Relaxed crystal structures

BiNiIO6 (P-31c), relaxed in r2SCAN:
{"group": "P-31c", "cell": {"a": 5.196, "c": 9.91}, "sites": [["Bi", "2b", 0, 0, 0], ["Ni", "2c", "1/3", "2/3", 0.25], ["I", "2d", "2/3", "1/3", 0.25], ["O", "12i", 0.0216, 0.3784, 0.6422]]}

V(PO4)F (C2/c), relaxed in r2SCAN:
{"group": "C2/c", "cell": {"a": 7.171, "b": 7.157, "c": 7.15, "beta": 118.1}, "sites": [["V", "4c", 0.25, 0.25, 0], ["P", "4e", 0, 0.1224, 0.25], ["O", "8f", 0.1044, 0.2523, 0.1535], ["O", "8f", 0.1709, 0.0067, 0.426], ["F", "4e", 0, 0.6662, 0.25]]}

VO2 (P42/mnm), no spin, relaxed in r2SCAN:
{"group": "P4_2/mnm", "cell": {"a": 4.566, "c": 2.766}, "sites": [["V", "2a", 0, 0, 0], ["O", "4f", 0.2984, 0.2984, 0]]}

VO2 (P21/c), no spin, relaxed in r2SCAN:
{"group": "P2_1/c", "cell": {"a": 5.598, "b": 4.55, "c": 5.377, "beta": 122.01}, "sites": [["V", "4e", 0.233, 0.9746, 0.0299], ["O", "4e", 0.1105, 0.2174, 0.2124], ["O", "4e", 0.4012, 0.7023, 0.2989]]}
